Relaxed structures: Fm-3m Ca(100) on I-42d MgGeP2(110)

8 cells of Ca(100) on 3 of MgGeP2(110), with [01-1] along [1-10]; the film is strained by +3.4% and +1.1% in the plane and −3.7% along its normal. The learned potential PET-MAD placed the film on the substrate, for up to three pairs of terminations. DFT then relaxed up to 6 Å on each side of the interface, with the rest of the substrate held and the rest of the film rigid, and the same atoms of each slab alone.

The interface (Ca40Ge27Mg27P54), relaxed in r2SCAN+rVV10:
148
Lattice="4.9471 6.4462 0 -15.0726 6.4462 0 0 0 43.2" pbc="T T F"
P -8.509 3.839 6.822
P -1.835 3.839 6.822
P -10.235 10.285 6.822
P -12.502 7.289 7.194
P -5.828 7.289 7.194
P 0.845 7.289 7.194
Mg -8.159 6.226 7.498
Mg -1.486 6.226 7.498
Mg -9.885 12.672 7.498
Ge -3.73 3.086 7.625
Ge -12.13 9.532 7.625
Ge -5.456 9.532 7.625
Mg -0.878 3.228 9.132
P -5.184 4.101 9.078
P 1.49 4.101 9.078
Mg -9.277 9.674 9.132
Mg -2.604 9.674 9.132
P -6.91 10.548 9.078
Ge -11.708 6.43 9.21
Ge -5.035 6.43 9.21
Ge 1.638 6.43 9.21
P -1.105 0.72 9.395
P -9.504 7.166 9.395
P -2.831 7.166 9.395
P -12.834 7.145 11.138
P -6.16 7.145 11.138
P 0.513 7.145 11.138
Mg -4.205 3.22 11.281
Mg 2.468 3.22 11.281
Ge -15.049 6.443 11.292
Ge -8.376 6.443 11.292
Ge -1.702 6.443 11.292
Mg -5.932 9.666 11.281
P -8.492 4.115 11.363
P -1.818 4.115 11.363
P -10.218 10.561 11.363
P -0.975 0.903 13.184
P -9.375 7.349 13.184
P -2.701 7.349 13.184
Ge -7.536 3.223 13.306
Ge -0.863 3.223 13.306
Mg -11.736 6.446 13.306
Mg -5.063 6.446 13.306
Mg 1.61 6.446 13.306
Ge -9.262 9.669 13.306
P -5.324 3.932 13.429
P 1.349 3.932 13.429
P -7.05 10.378 13.429
P -8.661 3.932 15.215
P -1.988 3.932 15.215
P -10.387 10.378 15.215
Mg 0 0 15.338
Ge -4.2 3.223 15.338
Ge 2.474 3.223 15.338
Mg -8.399 6.446 15.338
Mg -1.726 6.446 15.338
Ge -5.926 9.669 15.338
P -12.711 7.349 15.46
P -6.038 7.349 15.46
P 0.635 7.349 15.46
P -5.175 4.126 17.246
P 1.498 4.126 17.246
P -6.901 10.572 17.246
Mg -7.536 3.223 17.369
Mg -0.863 3.223 17.369
Ge -11.736 6.446 17.369
Ge -5.063 6.446 17.369
Ge 1.61 6.446 17.369
Mg -9.262 9.669 17.369
P -1.125 0.709 17.491
P -9.524 7.155 17.491
P -2.851 7.155 17.491
P -12.864 7.168 19.254
P 0.493 7.177 19.295
Ge -15.059 6.441 19.357
Ge -8.404 6.409 19.351
Ge -1.695 6.395 19.384
P -6.153 7.092 19.364
Mg -5.871 9.626 19.357
Mg -12.575 9.663 19.357
Mg -4.264 3.286 19.507
P -10.237 10.577 19.5
P -8.438 4.062 19.589
P -1.832 4.077 19.581
P -0.97 0.886 21.244
P -9.476 7.383 21.224
P -2.53 7.202 21.419
Ge -9.191 9.717 21.38
P -6.996 10.409 21.442
Ge -0.724 3.207 21.469
P 1.5 3.876 21.533
Mg 1.607 6.41 21.458
Mg -11.861 6.491 21.463
Ge -2.538 9.521 21.549
Mg -4.909 6.513 21.602
P -5.301 3.946 21.814
Mg -7.701 5.901 22.142
Mg -14.856 6.366 23.177
P -8.723 3.921 23.417
P -1.713 3.679 23.54
Mg -1.369 6.268 23.508
P -10.17 10.261 23.469
Ge -12.555 9.699 23.596
Ge -6.194 9.79 23.562
P -6.303 7.357 23.667
Ge -4.054 3.036 23.758
P 1.018 7.122 23.788
P -12.536 7.295 23.799
Ca -9.636 7.476 24.293
Ca -6.371 4.822 24.96
Ca -4.001 8.111 25.167
Ca -8.057 11.359 25.335
Ca 0.414 2.28 25.549
Ca 2.783 5.588 25.575
Ca -2.628 4.533 26.12
Ca -0.168 7.825 26.223
Ca -7.2 7.955 27.705
Ca -9.647 4.8 27.786
Ca -11.406 8.747 28.169
Ca -5.507 4.231 28.647
Ca 0.374 4.82 28.625
Ca -2.989 7.38 28.625
Ca -9.277 12.19 28.594
Ca -2.17 1.693 28.654
Ca 0.62 2.079 31.213
Ca -8.153 3.691 31.213
Ca -2.53 4.497 31.213
Ca 3.094 5.303 31.213
Ca -11.303 6.108 31.213
Ca -5.679 6.914 31.213
Ca -0.056 7.72 31.213
Ca -8.829 9.331 31.213
Ca -2.19 1.673 33.881
Ca -5.34 4.09 33.881
Ca 0.283 4.896 33.881
Ca -8.49 6.508 33.881
Ca -2.866 7.313 33.881
Ca -11.639 8.925 33.881
Ca -6.016 9.73 33.881
Ca -9.166 12.148 33.881
Ca 0.625 2.076 36.497
Ca -8.148 3.687 36.497
Ca -2.525 4.493 36.497
Ca 3.099 5.299 36.497
Ca -11.298 6.104 36.497
Ca -5.674 6.91 36.497
Ca -0.051 7.716 36.497
Ca -8.824 9.328 36.497

The strained slab of Fm-3m Ca(100) alone (Ca40), relaxed in r2SCAN+rVV10:
40
Lattice="4.9471 6.4462 0 -15.0726 6.4462 0 0 0 24" pbc="T T F"
Ca 0.671 2.091 6.736
Ca -8.096 3.723 6.731
Ca -2.524 4.456 6.731
Ca 3.139 5.319 6.735
Ca -11.289 6.077 6.734
Ca -5.619 6.943 6.732
Ca -0.056 7.684 6.731
Ca -8.817 9.301 6.73
Ca -2.171 1.669 9.33
Ca -5.315 4.09 9.332
Ca 0.302 4.894 9.329
Ca -8.462 6.51 9.332
Ca -2.842 7.314 9.33
Ca -11.615 8.924 9.332
Ca -5.991 9.732 9.331
Ca -9.145 12.143 9.332
Ca 0.643 2.079 11.987
Ca -8.13 3.69 11.987
Ca -2.507 4.496 11.987
Ca 3.116 5.302 11.987
Ca -11.28 6.107 11.987
Ca -5.657 6.913 11.987
Ca -0.033 7.719 11.987
Ca -8.806 9.331 11.987
Ca -2.168 1.672 14.655
Ca -5.317 4.089 14.655
Ca 0.306 4.895 14.655
Ca -8.467 6.507 14.655
Ca -2.844 7.312 14.655
Ca -11.617 8.924 14.655
Ca -5.994 9.73 14.655
Ca -9.143 12.147 14.655
Ca 0.648 2.075 17.27
Ca -8.125 3.686 17.27
Ca -2.502 4.492 17.27
Ca 3.121 5.298 17.27
Ca -11.275 6.104 17.27
Ca -5.652 6.909 17.27
Ca -0.028 7.715 17.27
Ca -8.802 9.327 17.27
